Relaxed structures from a DFT study of O at the (10-13)[1-210] symmetric tilt grain boundary in hcp Ru

They can include metastable forms and reference structures, such as a clean host or a free molecule. Learned potentials proposed many of the starting structures, and made any amorphous part.

A periodic cell (ORu132), relaxed in r2SCAN with the first 18 atoms held:
133
Lattice="8.1123 0 0 4.0562 8.2173 0 0 0 26.9493" pbc="T T T"
Ru 2.028 3.546 0
Ru 4.732 3.546 0
Ru 7.436 3.546 0
Ru 4.732 7.315 0
Ru 7.436 7.315 0
Ru 10.14 7.315 0
Ru 2.028 1.068 1.256
Ru 4.732 1.068 1.256
Ru 7.436 1.068 1.256
Ru 3.38 5.482 1.331
Ru 6.084 5.482 1.331
Ru 8.788 5.482 1.331
Ru 3.38 5.482 25.618
Ru 6.084 5.482 25.618
Ru 8.788 5.482 25.618
Ru 2.028 1.068 25.694
Ru 4.732 1.068 25.694
Ru 7.436 1.068 25.694
Ru 3.378 3.076 2.312
Ru 6.083 3.075 2.315
Ru 8.786 3.076 2.315
Ru 4.732 7.532 2.609
Ru 7.436 7.532 2.609
Ru 10.14 7.532 2.609
Ru 4.732 5.089 3.562
Ru 7.436 5.09 3.563
Ru 10.139 5.089 3.562
Ru 2.029 1.332 3.827
Ru 4.732 1.332 3.827
Ru 7.437 1.331 3.829
Ru 6.084 7.087 4.802
Ru 8.786 7.088 4.801
Ru 11.491 7.091 4.798
Ru 3.381 3.321 4.982
Ru 6.086 3.323 4.982
Ru 8.788 3.323 4.982
Ru 0.677 0.872 6.014
Ru 3.38 0.868 6.012
Ru 6.082 0.872 6.014
Ru 4.73 5.312 6.203
Ru 7.437 5.306 6.211
Ru 10.144 5.312 6.203
Ru 2.032 2.869 7.217
Ru 4.728 2.869 7.217
Ru 7.437 2.866 7.213
Ru 6.084 7.301 7.419
Ru 8.791 7.301 7.418
Ru 11.494 7.306 7.416
Ru 3.38 4.866 8.439
Ru 6.074 4.856 8.436
Ru 8.798 4.856 8.437
Ru 0.681 1.094 8.628
Ru 3.382 1.083 8.634
Ru 6.082 1.094 8.629
Ru 4.726 6.864 9.615
Ru 7.437 6.851 9.603
Ru 10.146 6.863 9.615
Ru 7.437 3.05 9.802
Ru 2.055 3.089 9.839
Ru 4.709 3.089 9.839
Ru 7.437 0.627 10.829
Ru 2.022 0.66 10.844
Ru 4.74 0.66 10.845
Ru 3.383 5.124 11.144
Ru 6.042 5.137 11.065
Ru 8.835 5.137 11.067
Ru 5.982 2.636 12.078
Ru 8.891 2.636 12.077
Ru 3.38 2.714 12.122
O 7.436 4.034 12.171
Ru 4.733 7.123 12.219
Ru 7.438 7.132 12.213
Ru 10.143 7.122 12.219
Ru 2.026 0.868 13.483
Ru 4.738 0.869 13.485
Ru 7.438 0.863 13.484
Ru 4.692 4.675 13.515
Ru 10.176 4.674 13.515
Ru 7.434 4.932 13.863
Ru 3.381 2.735 14.819
Ru 6.083 2.756 14.815
Ru 8.791 2.757 14.814
Ru 4.724 7.174 14.752
Ru 7.436 7.22 14.79
Ru 10.149 7.174 14.751
Ru 3.381 5.142 15.819
Ru 6.04 5.154 15.91
Ru 8.833 5.153 15.908
Ru 2.015 0.713 16.117
Ru 4.745 0.713 16.118
Ru 7.436 0.703 16.113
Ru 2.027 3.138 17.07
Ru 4.734 3.138 17.07
Ru 7.437 3.134 17.069
Ru 4.724 6.905 17.341
Ru 10.148 6.905 17.341
Ru 7.436 6.903 17.36
Ru 0.673 1.142 18.325
Ru 3.38 1.128 18.319
Ru 6.087 1.142 18.325
Ru 3.38 4.899 18.503
Ru 6.081 4.896 18.514
Ru 8.79 4.896 18.513
Ru 6.081 7.343 19.533
Ru 8.792 7.343 19.532
Ru 11.493 7.34 19.531
Ru 2.028 2.904 19.721
Ru 4.731 2.904 19.72
Ru 7.436 2.908 19.728
Ru 4.729 5.342 20.743
Ru 7.436 5.344 20.748
Ru 10.142 5.342 20.742
Ru 0.675 0.906 20.935
Ru 3.379 0.905 20.941
Ru 6.083 0.905 20.935
Ru 3.38 3.343 21.96
Ru 6.084 3.348 21.967
Ru 8.789 3.348 21.966
Ru 6.082 7.11 22.145
Ru 8.788 7.111 22.145
Ru 11.492 7.114 22.149
Ru 2.028 1.348 23.12
Ru 4.732 1.348 23.12
Ru 7.436 1.349 23.12
Ru 4.73 5.102 23.385
Ru 7.436 5.102 23.387
Ru 10.141 5.101 23.385
Ru 4.732 7.541 24.339
Ru 7.436 7.54 24.338
Ru 10.14 7.54 24.339
Ru 3.378 3.085 24.638
Ru 6.082 3.082 24.635
Ru 8.786 3.083 24.634

A periodic cell (ORu132), relaxed in r2SCAN with the first 18 atoms held:
133
Lattice="8.1123 0 0 4.0562 8.2173 0 0 0 26.9493" pbc="T T T"
Ru 2.028 3.546 0
Ru 4.732 3.546 0
Ru 7.436 3.546 0
Ru 4.732 7.315 0
Ru 7.436 7.315 0
Ru 10.14 7.315 0
Ru 2.028 1.068 1.256
Ru 4.732 1.068 1.256
Ru 7.436 1.068 1.256
Ru 3.38 5.482 1.331
Ru 6.084 5.482 1.331
Ru 8.788 5.482 1.331
Ru 3.38 5.482 25.618
Ru 6.084 5.482 25.618
Ru 8.788 5.482 25.618
Ru 2.028 1.068 25.694
Ru 4.732 1.068 25.694
Ru 7.436 1.068 25.694
Ru 3.378 3.08 2.316
Ru 6.083 3.081 2.316
Ru 8.786 3.08 2.315
Ru 4.733 7.537 2.612
Ru 7.436 7.537 2.612
Ru 10.141 7.537 2.612
Ru 4.732 5.099 3.556
Ru 7.435 5.098 3.564
Ru 10.14 5.097 3.563
Ru 2.027 1.341 3.829
Ru 4.733 1.344 3.824
Ru 7.439 1.342 3.829
Ru 6.082 7.099 4.808
Ru 8.788 7.102 4.804
Ru 11.493 7.1 4.809
Ru 3.381 3.333 4.989
Ru 6.086 3.333 4.989
Ru 8.789 3.333 4.982
Ru 0.676 0.88 6.023
Ru 3.378 0.88 6.013
Ru 6.086 0.88 6.014
Ru 4.734 5.322 6.206
Ru 7.44 5.33 6.208
Ru 10.138 5.33 6.208
Ru 2.021 2.889 7.225
Ru 4.733 2.894 7.211
Ru 7.444 2.89 7.225
Ru 6.091 7.313 7.434
Ru 8.791 7.321 7.418
Ru 11.489 7.313 7.433
Ru 3.374 4.872 8.449
Ru 6.091 4.872 8.449
Ru 8.789 4.887 8.46
Ru 0.678 1.106 8.636
Ru 3.358 1.115 8.591
Ru 6.11 1.113 8.592
Ru 4.733 6.874 9.619
Ru 7.44 6.88 9.65
Ru 10.139 6.88 9.651
Ru 4.734 3.143 9.843
Ru 2.024 3.125 9.879
Ru 7.443 3.124 9.879
Ru 4.733 0.789 10.641
Ru 2.034 0.69 10.818
Ru 7.432 0.689 10.818
Ru 3.38 5.062 11.091
Ru 6.091 5.062 11.093
Ru 8.791 5.103 11.147
Ru 3.385 2.701 12.135
Ru 6.079 2.701 12.135
Ru 8.788 2.706 12.151
Ru 4.735 7.174 12.177
O 8.792 7.952 12.248
Ru 7.178 6.901 12.358
Ru 10.406 6.899 12.358
Ru 2.003 0.882 13.474
Ru 7.463 0.881 13.474
Ru 7.435 4.609 13.49
Ru 10.136 4.609 13.49
Ru 4.73 4.67 13.488
Ru 4.733 1.021 13.687
Ru 4.733 7.144 14.744
Ru 8.788 2.703 14.842
Ru 3.352 2.761 14.836
Ru 6.112 2.76 14.836
Ru 7.459 7.135 14.795
Ru 10.117 7.135 14.795
Ru 3.387 5.135 15.819
Ru 6.08 5.135 15.82
Ru 8.789 5.115 15.835
Ru 2.028 0.674 16.117
Ru 7.436 0.674 16.116
Ru 4.732 0.67 16.156
Ru 2.029 3.111 17.079
Ru 4.732 3.126 17.087
Ru 7.435 3.111 17.08
Ru 4.732 6.876 17.335
Ru 7.435 6.866 17.348
Ru 10.141 6.867 17.347
Ru 0.676 1.115 18.315
Ru 3.376 1.11 18.326
Ru 6.089 1.11 18.326
Ru 3.38 4.877 18.5
Ru 6.082 4.877 18.499
Ru 8.787 4.874 18.502
Ru 6.083 7.321 19.528
Ru 8.789 7.324 19.532
Ru 11.495 7.321 19.527
Ru 2.027 2.887 19.729
Ru 4.732 2.882 19.724
Ru 7.438 2.887 19.729
Ru 4.732 5.324 20.741
Ru 7.435 5.324 20.737
Ru 10.141 5.324 20.737
Ru 0.675 0.889 20.935
Ru 3.379 0.886 20.938
Ru 6.084 0.886 20.938
Ru 3.38 3.333 21.963
Ru 6.085 3.333 21.962
Ru 8.789 3.335 21.965
Ru 6.083 7.098 22.144
Ru 8.788 7.097 22.145
Ru 11.493 7.097 22.145
Ru 2.027 1.339 23.12
Ru 4.732 1.339 23.121
Ru 7.438 1.339 23.12
Ru 4.732 5.093 23.382
Ru 7.435 5.095 23.384
Ru 10.14 5.095 23.384
Ru 4.732 7.535 24.34
Ru 7.436 7.536 24.337
Ru 10.14 7.535 24.337
Ru 3.378 3.078 24.633
Ru 6.082 3.079 24.633
Ru 8.787 3.08 24.636

A periodic cell (ORu132), relaxed in r2SCAN with the first 18 atoms held:
133
Lattice="8.1123 0 0 4.0562 8.2173 0 0 0 26.9493" pbc="T T T"
Ru 2.028 3.546 0
Ru 4.732 3.546 0
Ru 7.436 3.546 0
Ru 4.732 7.315 0
Ru 7.436 7.315 0
Ru 10.14 7.315 0
Ru 2.028 1.068 1.256
Ru 4.732 1.068 1.256
Ru 7.436 1.068 1.256
Ru 3.38 5.482 1.331
Ru 6.084 5.482 1.331
Ru 8.788 5.482 1.331
Ru 3.38 5.482 25.618
Ru 6.084 5.482 25.618
Ru 8.788 5.482 25.618
Ru 2.028 1.068 25.694
Ru 4.732 1.068 25.694
Ru 7.436 1.068 25.694
Ru 3.378 3.079 2.316
Ru 6.083 3.078 2.318
Ru 8.786 3.079 2.318
Ru 4.732 7.536 2.612
Ru 7.436 7.536 2.612
Ru 10.141 7.535 2.612
Ru 4.731 5.096 3.566
Ru 7.436 5.096 3.568
Ru 10.139 5.096 3.567
Ru 2.029 1.34 3.831
Ru 4.732 1.34 3.831
Ru 7.436 1.34 3.831
Ru 6.084 7.099 4.804
Ru 8.787 7.099 4.804
Ru 11.492 7.103 4.805
Ru 3.381 3.333 4.99
Ru 6.085 3.334 4.989
Ru 8.788 3.334 4.989
Ru 0.675 0.888 6.016
Ru 3.38 0.888 6.02
Ru 6.084 0.889 6.016
Ru 4.731 5.326 6.211
Ru 7.437 5.326 6.214
Ru 10.142 5.326 6.211
Ru 2.029 2.886 7.23
Ru 4.731 2.885 7.23
Ru 7.436 2.885 7.232
Ru 6.084 7.32 7.422
Ru 8.791 7.321 7.422
Ru 11.493 7.327 7.424
Ru 3.379 4.89 8.445
Ru 6.084 4.875 8.447
Ru 8.788 4.875 8.448
Ru 0.675 1.11 8.623
Ru 3.381 1.11 8.638
Ru 6.088 1.11 8.623
Ru 4.736 6.867 9.622
Ru 7.437 6.861 9.606
Ru 10.135 6.865 9.623
Ru 2.029 3.129 9.875
Ru 4.732 3.129 9.876
Ru 7.437 3.11 9.881
Ru 2.003 0.72 10.824
Ru 4.759 0.721 10.824
Ru 7.438 0.655 10.822
Ru 3.381 5.126 11.131
Ru 6.081 5.119 11.102
Ru 8.793 5.119 11.104
Ru 3.379 2.726 12.127
Ru 6.017 2.664 12.091
Ru 8.855 2.663 12.091
Ru 7.438 7.227 12.131
Ru 4.739 7.141 12.191
Ru 10.136 7.142 12.192
Ru 7.439 0.743 13.474
Ru 2.047 0.812 13.475
Ru 4.717 0.813 13.475
O 7.439 3.278 13.472
Ru 4.713 4.682 13.473
Ru 10.152 4.683 13.474
Ru 7.423 5.242 13.476
Ru 3.38 2.724 14.825
Ru 4.738 7.142 14.759
Ru 10.135 7.142 14.758
Ru 7.437 7.227 14.819
Ru 6.019 2.664 14.86
Ru 8.854 2.663 14.859
Ru 3.381 5.125 15.819
Ru 6.081 5.119 15.848
Ru 8.793 5.118 15.845
Ru 2.003 0.719 16.126
Ru 4.758 0.72 16.126
Ru 7.437 0.655 16.127
Ru 2.029 3.128 17.074
Ru 4.732 3.128 17.074
Ru 7.436 3.108 17.068
Ru 4.736 6.865 17.327
Ru 7.437 6.861 17.344
Ru 10.136 6.865 17.326
Ru 0.674 1.111 18.327
Ru 3.381 1.11 18.312
Ru 6.087 1.11 18.327
Ru 3.379 4.889 18.505
Ru 6.084 4.875 18.504
Ru 8.787 4.874 18.503
Ru 6.083 7.32 19.527
Ru 8.791 7.321 19.527
Ru 11.493 7.328 19.526
Ru 2.029 2.885 19.719
Ru 4.731 2.885 19.72
Ru 7.436 2.885 19.719
Ru 4.731 5.327 20.739
Ru 7.436 5.327 20.737
Ru 10.142 5.326 20.739
Ru 0.675 0.887 20.934
Ru 3.379 0.887 20.931
Ru 6.083 0.888 20.934
Ru 3.38 3.333 21.958
Ru 6.085 3.334 21.961
Ru 8.788 3.334 21.96
Ru 6.084 7.099 22.145
Ru 8.788 7.098 22.145
Ru 11.492 7.102 22.145
Ru 2.028 1.34 23.119
Ru 4.732 1.34 23.119
Ru 7.436 1.341 23.119
Ru 4.731 5.095 23.383
Ru 7.436 5.096 23.382
Ru 10.14 5.095 23.383
Ru 4.732 7.536 24.337
Ru 7.436 7.536 24.337
Ru 10.14 7.536 24.337
Ru 3.378 3.079 24.633
Ru 6.082 3.078 24.632
Ru 8.787 3.079 24.632

A periodic cell (ORu132), relaxed in r2SCAN with the first 18 atoms held:
133
Lattice="8.1123 0 0 4.0562 8.2173 0 0 0 26.9493" pbc="T T T"
Ru 2.028 3.546 0
Ru 4.732 3.546 0
Ru 7.436 3.546 0
Ru 4.732 7.315 0
Ru 7.436 7.315 0
Ru 10.14 7.315 0
Ru 2.028 1.068 1.256
Ru 4.732 1.068 1.256
Ru 7.436 1.068 1.256
Ru 3.38 5.482 1.331
Ru 6.084 5.482 1.331
Ru 8.788 5.482 1.331
Ru 3.38 5.482 25.618
Ru 6.084 5.482 25.618
Ru 8.788 5.482 25.618
Ru 2.028 1.068 25.694
Ru 4.732 1.068 25.694
Ru 7.436 1.068 25.694
Ru 3.378 3.076 2.313
Ru 6.082 3.076 2.314
Ru 8.786 3.077 2.312
Ru 4.732 7.533 2.609
Ru 7.437 7.533 2.609
Ru 10.14 7.533 2.609
Ru 4.731 5.09 3.564
Ru 7.436 5.09 3.563
Ru 10.139 5.09 3.563
Ru 2.028 1.333 3.828
Ru 4.732 1.334 3.827
Ru 7.437 1.334 3.828
Ru 6.083 7.092 4.801
Ru 8.787 7.091 4.803
Ru 11.491 7.092 4.801
Ru 3.381 3.327 4.981
Ru 6.085 3.327 4.981
Ru 8.789 3.327 4.982
Ru 0.675 0.879 6.011
Ru 3.379 0.879 6.01
Ru 6.083 0.879 6.01
Ru 4.732 5.315 6.204
Ru 7.437 5.315 6.205
Ru 10.141 5.315 6.205
Ru 2.028 2.875 7.219
Ru 4.732 2.874 7.219
Ru 7.436 2.875 7.218
Ru 6.085 7.31 7.414
Ru 8.79 7.31 7.414
Ru 11.494 7.31 7.413
Ru 3.379 4.864 8.44
Ru 6.084 4.864 8.44
Ru 8.788 4.86 8.445
Ru 0.677 1.098 8.625
Ru 3.381 1.099 8.622
Ru 6.087 1.098 8.622
Ru 4.733 6.859 9.598
Ru 7.434 6.858 9.596
Ru 10.142 6.857 9.596
Ru 2.028 3.098 9.858
Ru 4.733 3.098 9.86
Ru 7.438 3.098 9.858
Ru 2.028 0.653 10.819
Ru 4.733 0.653 10.814
Ru 7.437 0.653 10.819
Ru 3.386 5.113 11.105
Ru 6.083 5.114 11.105
Ru 8.79 5.117 11.103
Ru 3.382 2.701 12.086
Ru 6.082 2.701 12.086
Ru 8.788 2.71 12.095
Ru 4.734 7.122 12.183
Ru 7.44 7.121 12.174
Ru 10.139 7.121 12.175
Ru 2.024 0.884 13.429
Ru 4.733 0.868 13.431
Ru 7.443 0.883 13.428
Ru 4.73 4.638 13.414
Ru 7.413 4.643 13.394
Ru 10.16 4.642 13.393
Ru 3.404 2.712 14.736
Ru 6.062 2.712 14.736
Ru 8.788 2.686 14.729
Ru 4.732 7.11 14.684
Ru 7.426 7.137 14.686
Ru 10.151 7.136 14.686
Ru 8.79 5.2 15.525
Ru 3.383 5.114 15.768
Ru 6.084 5.115 15.769
Ru 2.03 0.608 16.061
Ru 7.435 0.607 16.061
Ru 4.733 0.653 16.063
Ru 2.175 2.965 16.957
Ru 7.291 2.964 16.957
Ru 4.733 3.139 17.02
O 8.789 4.141 17.127
Ru 4.733 6.851 17.29
Ru 7.451 6.871 17.319
Ru 10.125 6.872 17.319
Ru 0.676 1.094 18.288
Ru 3.366 1.093 18.299
Ru 6.1 1.093 18.299
Ru 3.385 4.874 18.495
Ru 6.079 4.875 18.495
Ru 8.787 5.048 18.788
Ru 6.076 7.33 19.504
Ru 11.502 7.329 19.502
Ru 8.789 7.392 19.545
Ru 2.033 2.893 19.717
Ru 4.733 2.885 19.691
Ru 7.432 2.893 19.717
Ru 4.732 5.33 20.73
Ru 7.388 5.337 20.803
Ru 10.188 5.336 20.802
Ru 0.675 0.899 20.925
Ru 3.371 0.898 20.925
Ru 6.093 0.898 20.926
Ru 3.383 3.335 21.957
Ru 6.083 3.336 21.957
Ru 8.789 3.337 21.967
Ru 6.074 7.116 22.142
Ru 11.502 7.115 22.142
Ru 8.788 7.108 22.151
Ru 4.733 1.337 23.116
Ru 2.027 1.352 23.122
Ru 7.438 1.352 23.123
Ru 4.732 5.098 23.38
Ru 7.432 5.093 23.395
Ru 10.144 5.093 23.394
Ru 4.732 7.54 24.341
Ru 7.435 7.539 24.337
Ru 10.142 7.539 24.337
Ru 3.38 3.081 24.634
Ru 6.081 3.081 24.634
Ru 8.787 3.083 24.638

A periodic cell (ORu132), relaxed in r2SCAN with the first 18 atoms held:
133
Lattice="8.1123 0 0 4.0562 8.2173 0 0 0 26.9493" pbc="T T T"
Ru 2.028 3.546 0
Ru 4.732 3.546 0
Ru 7.436 3.546 0
Ru 4.732 7.315 0
Ru 7.436 7.315 0
Ru 10.14 7.315 0
Ru 2.028 1.068 1.256
Ru 4.732 1.068 1.256
Ru 7.436 1.068 1.256
Ru 3.38 5.482 1.331
Ru 6.084 5.482 1.331
Ru 8.788 5.482 1.331
Ru 3.38 5.482 25.618
Ru 6.084 5.482 25.618
Ru 8.788 5.482 25.618
Ru 2.028 1.068 25.694
Ru 4.732 1.068 25.694
Ru 7.436 1.068 25.694
Ru 3.378 3.079 2.314
Ru 6.082 3.079 2.315
Ru 8.787 3.079 2.314
Ru 4.732 7.537 2.609
Ru 7.436 7.535 2.611
Ru 10.142 7.535 2.611
Ru 4.731 5.098 3.562
Ru 7.435 5.096 3.564
Ru 10.14 5.096 3.563
Ru 2.029 1.341 3.828
Ru 4.733 1.34 3.829
Ru 7.436 1.341 3.827
Ru 6.083 7.1 4.802
Ru 8.788 7.102 4.797
Ru 11.492 7.101 4.802
Ru 3.383 3.335 4.982
Ru 6.083 3.335 4.982
Ru 8.789 3.336 4.979
Ru 0.675 0.89 6.009
Ru 3.38 0.888 6.015
Ru 6.083 0.888 6.016
Ru 4.733 5.327 6.203
Ru 7.436 5.325 6.208
Ru 10.143 5.325 6.208
Ru 2.031 2.885 7.214
Ru 4.733 2.888 7.222
Ru 7.434 2.884 7.214
Ru 6.084 7.327 7.415
Ru 8.79 7.318 7.416
Ru 11.495 7.327 7.415
Ru 3.387 4.883 8.445
Ru 6.077 4.883 8.444
Ru 8.789 4.878 8.429
Ru 0.679 1.11 8.617
Ru 3.385 1.11 8.635
Ru 6.084 1.11 8.635
Ru 4.733 6.88 9.609
Ru 7.434 6.873 9.611
Ru 10.144 6.873 9.611
Ru 2.06 3.118 9.825
Ru 7.406 3.119 9.825
Ru 4.734 3.111 9.874
Ru 2.032 0.677 10.828
Ru 4.734 0.673 10.841
Ru 7.434 0.678 10.827
Ru 3.388 5.136 11.133
Ru 6.081 5.137 11.132
Ru 8.791 5.165 11.066
Ru 8.789 2.851 11.892
Ru 3.381 2.734 12.123
Ru 6.084 2.735 12.123
Ru 4.734 7.131 12.195
Ru 7.43 7.102 12.182
Ru 10.153 7.102 12.182
Ru 2.265 0.687 13.474
Ru 7.204 0.688 13.474
Ru 4.734 0.938 13.475
O 8.791 1.78 13.476
Ru 4.731 4.665 13.474
Ru 7.443 4.668 13.475
Ru 10.13 4.667 13.475
Ru 3.381 2.733 14.828
Ru 6.084 2.733 14.828
Ru 4.733 7.132 14.755
Ru 7.429 7.103 14.769
Ru 10.151 7.103 14.768
Ru 8.788 2.852 15.058
Ru 3.388 5.136 15.816
Ru 6.081 5.136 15.818
Ru 8.79 5.166 15.882
Ru 2.032 0.678 16.122
Ru 4.733 0.673 16.11
Ru 7.433 0.679 16.123
Ru 2.059 3.118 17.125
Ru 4.733 3.111 17.076
Ru 7.406 3.119 17.125
Ru 4.732 6.878 17.341
Ru 7.433 6.873 17.339
Ru 10.144 6.872 17.339
Ru 0.677 1.11 18.333
Ru 3.384 1.112 18.315
Ru 6.082 1.111 18.315
Ru 3.387 4.883 18.506
Ru 6.077 4.884 18.506
Ru 8.788 4.879 18.52
Ru 6.083 7.328 19.535
Ru 8.789 7.319 19.533
Ru 11.495 7.327 19.535
Ru 2.031 2.884 19.736
Ru 4.733 2.888 19.729
Ru 7.434 2.884 19.736
Ru 4.732 5.328 20.746
Ru 7.436 5.326 20.741
Ru 10.141 5.326 20.741
Ru 0.675 0.89 20.941
Ru 3.38 0.888 20.935
Ru 6.082 0.888 20.935
Ru 3.382 3.335 21.967
Ru 6.083 3.336 21.967
Ru 8.789 3.337 21.971
Ru 6.084 7.101 22.148
Ru 11.492 7.101 22.148
Ru 8.788 7.101 22.153
Ru 2.028 1.342 23.122
Ru 4.732 1.341 23.122
Ru 7.436 1.342 23.122
Ru 4.732 5.099 23.388
Ru 7.435 5.097 23.386
Ru 10.14 5.096 23.386
Ru 4.732 7.538 24.341
Ru 7.436 7.535 24.339
Ru 10.141 7.535 24.339
Ru 3.378 3.079 24.635
Ru 6.082 3.079 24.635
Ru 8.787 3.079 24.636

A periodic cell (ORu131), relaxed in r2SCAN with the first 18 atoms held:
132
Lattice="8.1123 0 0 4.0562 8.2173 0 0 0 26.9493" pbc="T T T"
Ru 2.028 3.546 0
Ru 4.732 3.546 0
Ru 7.436 3.546 0
Ru 4.732 7.315 0
Ru 7.436 7.315 0
Ru 10.14 7.315 0
Ru 2.028 1.068 1.256
Ru 4.732 1.068 1.256
Ru 7.436 1.068 1.256
Ru 3.38 5.482 1.331
Ru 6.084 5.482 1.331
Ru 8.788 5.482 1.331
Ru 3.38 5.482 25.618
Ru 6.084 5.482 25.618
Ru 8.788 5.482 25.618
Ru 2.028 1.068 25.694
Ru 4.732 1.068 25.694
Ru 7.436 1.068 25.694
Ru 3.378 3.078 2.332
Ru 6.081 3.08 2.325
Ru 8.786 3.081 2.324
Ru 4.732 7.538 2.621
Ru 7.436 7.536 2.621
Ru 10.141 7.538 2.621
Ru 4.732 5.098 3.578
Ru 7.436 5.097 3.577
Ru 10.14 5.098 3.578
Ru 2.029 1.34 3.845
Ru 4.732 1.339 3.844
Ru 7.437 1.342 3.841
Ru 6.083 7.102 4.826
Ru 8.786 7.102 4.826
Ru 11.491 7.104 4.827
Ru 3.381 3.339 5.002
Ru 6.085 3.336 5.007
Ru 8.789 3.336 5.007
Ru 0.673 0.895 6.032
Ru 3.38 0.891 6.041
Ru 6.086 0.895 6.032
Ru 4.735 5.331 6.235
Ru 7.437 5.328 6.23
Ru 10.138 5.33 6.235
Ru 4.733 2.895 7.25
Ru 2.028 2.894 7.25
Ru 7.436 2.887 7.252
Ru 11.494 7.33 7.449
Ru 6.092 7.327 7.458
Ru 8.784 7.327 7.459
Ru 3.381 4.895 8.47
Ru 6.088 4.89 8.479
Ru 8.785 4.89 8.479
Ru 3.382 1.134 8.65
Ru 0.686 1.115 8.668
Ru 6.077 1.113 8.668
Ru 7.436 6.837 9.668
Ru 4.729 6.873 9.651
Ru 10.145 6.872 9.651
Ru 2.013 3.135 9.909
Ru 4.75 3.134 9.91
Ru 7.438 3.131 9.9
Ru 1.989 0.704 10.893
Ru 4.772 0.702 10.894
Ru 7.437 0.691 10.851
Ru 3.382 5.127 11.153
Ru 6.066 5.098 11.152
Ru 8.811 5.099 11.151
O 7.436 7.628 11.479
Ru 6.086 2.721 12.144
Ru 8.786 2.723 12.145
Ru 3.38 2.726 12.177
Ru 4.656 7.121 12.249
Ru 10.222 7.12 12.25
Ru 4.756 0.95 13.521
Ru 7.437 0.914 13.477
Ru 2.004 0.95 13.521
Ru 4.743 4.68 13.469
Ru 7.434 4.663 13.514
Ru 10.126 4.68 13.469
Ru 7.438 7.136 14.638
Ru 4.732 7.14 14.723
Ru 10.142 7.141 14.723
Ru 3.38 2.727 14.817
Ru 6.081 2.729 14.804
Ru 8.791 2.729 14.804
Ru 3.382 5.137 15.804
Ru 6.082 5.133 15.789
Ru 8.792 5.133 15.789
Ru 2.032 0.668 16.085
Ru 4.729 0.668 16.085
Ru 7.437 0.68 16.096
Ru 7.437 3.119 17.044
Ru 2.026 3.118 17.056
Ru 4.734 3.117 17.056
Ru 7.436 6.88 17.235
Ru 4.728 6.879 17.312
Ru 10.144 6.879 17.312
Ru 0.682 1.115 18.289
Ru 3.381 1.121 18.29
Ru 6.079 1.115 18.289
Ru 3.38 4.882 18.475
Ru 6.088 4.88 18.466
Ru 8.783 4.88 18.466
Ru 6.093 7.321 19.489
Ru 8.781 7.321 19.489
Ru 11.494 7.325 19.504
Ru 2.027 2.891 19.703
Ru 4.733 2.892 19.703
Ru 7.436 2.89 19.703
Ru 4.734 5.331 20.719
Ru 7.436 5.327 20.714
Ru 10.139 5.331 20.718
Ru 0.676 0.89 20.913
Ru 3.38 0.891 20.91
Ru 6.083 0.89 20.913
Ru 3.38 3.337 21.949
Ru 6.085 3.335 21.946
Ru 8.789 3.336 21.945
Ru 6.084 7.101 22.123
Ru 8.787 7.101 22.123
Ru 11.492 7.1 22.127
Ru 2.028 1.339 23.106
Ru 4.732 1.339 23.106
Ru 7.436 1.34 23.107
Ru 4.732 5.096 23.373
Ru 7.435 5.097 23.372
Ru 10.139 5.097 23.372
Ru 4.732 7.538 24.33
Ru 7.436 7.536 24.327
Ru 10.139 7.538 24.33
Ru 3.378 3.079 24.623
Ru 6.082 3.081 24.627
Ru 8.786 3.081 24.627
